Relaxed structures: In0.625Ga0.375As/InAs0.4375P0.5625 on In0.5Al0.5As(001)

Each layer is strained to the substrate's lattice, and an alloy is one quasirandom cell.

Bulk InAs0.4375P0.5625, strained in its (001) plane (7 As, 16 In and 9 P atoms), relaxed in r2SCAN+rVV10:
32
Lattice="8.3099 0 0 0 8.3099 0 0 0 12.1582" pbc="T T T"
In 4.163 4.202 0.799
In 8.304 4.158 0.847
In 4.202 8.263 0.76
In 8.262 8.309 0.808
P 2.094 4.172 2.304
P 6.218 4.17 2.305
As 2.093 8.296 2.304
P 6.216 8.295 2.307
In 2.126 2.119 3.81
In 6.187 2.079 3.755
In 6.23 6.23 3.802
In 2.079 6.193 3.857
P 4.178 2.083 5.309
As 8.29 2.083 5.307
P 4.176 6.226 5.307
P 8.288 6.226 5.304
In 4.203 4.157 6.788
In 8.261 4.202 6.836
In 4.197 8.308 6.779
In 8.266 8.262 6.827
As 2.092 4.171 8.332
P 6.216 4.17 8.336
As 2.092 8.293 8.331
P 6.216 8.294 8.335
In 6.229 2.083 9.792
In 6.185 6.226 9.84
In 2.078 2.077 9.88
In 2.126 6.232 9.928
As 4.181 2.087 11.413
As 8.282 2.088 11.411
P 4.182 6.222 11.411
As 8.285 6.222 11.408

A superlattice of the two layers (33 As, 7 Ga, 41 In and 15 P atoms), relaxed in r2SCAN:
96
Lattice="8.3099 0 0 0 8.3099 0 0 0 36.1573" pbc="T T T"
In 4.142 0 0.704
In 0.001 4.188 0.75
Ga 4.154 4.157 0.676
In 0.014 8.271 0.733
As 2.204 4.16 2.175
As 6.106 4.161 2.152
As 2.086 8.304 2.307
As 6.225 8.304 2.263
In 2.122 2.12 3.814
In 6.192 2.115 3.764
In 2.132 6.189 3.827
In 6.182 6.195 3.776
As 8.286 2.186 5.31
As 8.286 6.124 5.31
As 4.185 2.075 5.429
As 4.185 6.234 5.446
Ga 4.198 0.003 6.792
In 8.264 0 6.765
Ga 4.187 4.151 6.775
Ga 8.263 4.155 6.757
As 2.068 4.154 8.034
As 2.179 0.001 8.143
As 6.224 4.154 8.207
As 6.126 0.001 8.319
In 2.112 2.116 9.644
Ga 6.19 2.115 9.644
In 2.111 6.194 9.643
Ga 6.19 6.194 9.644
As 8.207 2.076 11.028
As 8.208 6.233 11.031
As 4.252 2.187 11.158
As 4.251 6.123 11.158
In 4.199 0 12.615
In 8.26 0.002 12.602
Ga 4.207 4.155 12.629
In 8.281 4.153 12.596
As 2.176 4.152 14.031
As 2.07 0.003 14.121
As 6.152 4.153 14.112
As 6.235 0.003 14.226
In 2.099 2.102 15.671
In 6.216 2.116 15.736
In 2.092 6.208 15.661
In 6.225 6.195 15.726
As 0.019 2.115 17.256
As 4.139 2.095 17.295
As 0.021 6.197 17.255
As 4.141 6.216 17.27
In 8.283 0.001 18.787
In 4.184 8.298 18.821
In 0.019 4.155 18.88
In 4.141 4.169 18.874
P 6.231 4.164 20.323
As 2.072 8.302 20.345
P 6.24 8.301 20.306
P 2.084 4.166 20.371
In 6.205 2.074 21.772
In 6.236 6.236 21.806
In 2.116 2.112 21.86
In 2.077 6.2 21.894
P 4.19 2.081 23.322
As 8.285 2.081 23.345
P 4.186 6.229 23.318
P 8.282 6.227 23.323
In 4.208 4.157 24.797
In 4.203 8.308 24.79
In 8.266 8.257 24.846
In 8.261 4.207 24.854
As 2.095 4.172 26.341
P 6.217 4.172 26.347
As 2.096 8.292 26.336
P 6.216 8.293 26.343
In 6.233 2.08 27.791
In 6.192 6.23 27.841
In 2.075 2.074 27.884
In 2.124 6.236 27.933
As 4.184 2.082 29.401
As 8.279 2.075 29.415
P 4.188 6.226 29.397
As 8.284 6.237 29.413
In 4.171 4.202 30.926
In 4.209 8.261 30.902
In 8.254 -0.001 30.995
In 8.297 4.158 30.985
P 2.099 4.175 32.406
P 6.213 4.172 32.44
As 2.115 8.295 32.453
P 6.191 8.293 32.487
In 2.153 2.142 33.919
In 6.159 2.099 33.908
In 2.1 6.172 33.974
In 6.208 6.21 33.962
As 0.001 2.082 35.38
P 8.309 6.222 35.398
P 4.156 2.181 35.486
P 4.154 6.13 35.486
